Relaxed structures: Pm-3m ErMg(110) on Im-3m W(110)

4 cells of ErMg(110) on 11 of W(110), with [1-10] along [1-13]; the film is strained by −1.2% and −1.2% in the plane and +0.6% along its normal. The learned potential PET-MAD placed the film on the substrate, for up to three pairs of terminations. DFT then relaxed up to 6 Å on each side of the interface, with the rest of the substrate held and the rest of the film rigid, and the same atoms of each slab alone.

The interface (20 Er, 20 Mg and 66 W atoms), relaxed in r2SCAN+rVV10:
106
Lattice="0.9119 5.1584 0 -14.5901 2.5792 0 0 0 38.4" pbc="T T F"
W -7.294 1.292 6.933
W -4.559 1.292 6.933
W -1.823 1.292 6.933
W -13.677 3.871 6.933
W -10.942 3.871 6.933
W -8.206 3.871 6.933
W -5.47 3.871 6.933
W -2.735 3.871 6.933
W 0.001 3.872 6.933
W -11.854 6.451 6.933
W -9.118 6.451 6.933
W 0.001 0.001 9.084
W -11.853 2.58 9.084
W -9.118 2.58 9.084
W -6.382 2.58 9.084
W -3.646 2.58 9.084
W -0.911 2.58 9.084
W -12.765 5.16 9.084
W -10.029 5.16 9.084
W -7.294 5.16 9.084
W -4.558 5.16 9.084
W -1.822 5.16 9.084
W -7.295 1.29 11.312
W -4.559 1.29 11.312
W -1.824 1.29 11.312
W -13.678 3.869 11.312
W -10.943 3.869 11.312
W -8.207 3.869 11.312
W -5.471 3.869 11.312
W -2.736 3.869 11.312
W 0 3.869 11.312
W -11.854 6.448 11.312
W -9.119 6.448 11.312
W -9.123 2.593 13.538
W -6.385 2.575 13.528
W -3.643 2.565 13.539
W -4.556 5.148 13.535
W -10.035 5.173 13.542
W -7.294 5.167 13.528
W 0 0 13.564
W -11.859 2.589 13.555
W -0.908 2.574 13.561
W -1.82 5.147 13.553
W -12.77 5.163 13.564
W -7.294 1.294 15.745
W -4.568 1.262 15.758
W -1.821 1.264 15.803
W -2.737 3.831 15.785
W -0.001 3.846 15.821
W -13.677 3.886 15.821
W -10.942 3.912 15.792
W -8.206 3.884 15.758
W -5.471 3.861 15.755
W -11.859 6.471 15.807
W -9.112 6.481 15.764
W -3.719 2.431 17.978
W -6.388 2.547 17.955
W -11.749 2.692 17.983
W -9.04 2.744 17.961
W -4.629 5.008 17.963
W -1.93 5.044 17.973
W -7.277 5.234 17.955
W -9.954 5.31 17.987
W -0.969 2.526 18.059
W 0.894 5.144 18.053
W -12.723 5.199 18.074
Mg -3.056 3.509 20.447
Er -5.419 1.166 20.529
Mg -6.947 3.9 20.456
Mg -10.753 4.354 20.466
Er -8.417 6.669 20.533
Er -1.83 0.591 20.564
Mg 0.397 2.69 20.567
Er -11.971 7.318 20.571
Mg -7.368 1.372 23.217
Er -5.066 3.639 23.231
Er -8.757 4.258 23.242
Mg -0.07 0.083 23.261
Mg -3.706 0.732 23.255
Mg -11.021 2.014 23.256
Er -1.44 2.998 23.258
Er -12.377 4.912 23.253
Er -1.893 0.407 25.903
Er -5.541 1.052 25.903
Er -9.188 1.697 25.903
Er -12.836 2.341 25.903
Mg 0.387 2.664 25.903
Mg -3.261 3.309 25.903
Mg -6.909 3.953 25.903
Mg -10.556 4.598 25.903
Mg -0.069 0.084 28.565
Mg -3.717 0.729 28.565
Mg -7.364 1.374 28.565
Mg -11.012 2.018 28.565
Er -1.443 2.984 28.652
Er -5.091 3.628 28.652
Er -8.738 4.273 28.652
Er -12.386 4.918 28.652
Er -1.896 0.397 31.201
Er -5.544 1.042 31.201
Er -9.191 1.687 31.201
Er -12.839 2.332 31.201
Mg 0.383 2.655 31.357
Mg -3.265 3.3 31.357
Mg -6.912 3.945 31.357
Mg -10.56 4.589 31.357

The strained slab of Pm-3m ErMg(110) alone (20 Er and 20 Mg atoms), relaxed in r2SCAN+rVV10:
40
Lattice="0.9119 5.1584 0 -14.5901 2.5792 0 0 0 24" pbc="T T F"
Mg 0.386 2.675 6.509
Mg -3.261 3.319 6.509
Mg -6.909 3.964 6.509
Mg -10.556 4.609 6.509
Er -1.893 0.418 6.875
Er -5.541 1.063 6.875
Er -9.188 1.707 6.875
Er -12.836 2.352 6.875
Er -1.438 2.999 9.239
Er -5.085 3.643 9.239
Er -8.733 4.288 9.239
Er -12.38 4.933 9.239
Mg -0.069 0.097 9.44
Mg -3.717 0.742 9.44
Mg -7.364 1.387 9.44
Mg -11.012 2.032 9.44
Er -1.893 0.421 12.005
Er -5.54 1.066 12.005
Er -9.188 1.711 12.005
Er -12.835 2.356 12.005
Mg 0.387 2.678 12.005
Mg -3.26 3.323 12.005
Mg -6.908 3.968 12.005
Mg -10.556 4.612 12.005
Mg -0.069 0.098 14.667
Mg -3.716 0.743 14.667
Mg -7.364 1.388 14.667
Mg -11.011 2.033 14.667
Er -1.443 2.998 14.754
Er -5.09 3.643 14.754
Er -8.738 4.287 14.754
Er -12.385 4.932 14.754
Er -1.896 0.412 17.303
Er -5.543 1.056 17.303
Er -9.191 1.701 17.303
Er -12.838 2.346 17.303
Mg 0.383 2.669 17.459
Mg -3.264 3.314 17.459
Mg -6.912 3.959 17.459
Mg -10.559 4.604 17.459
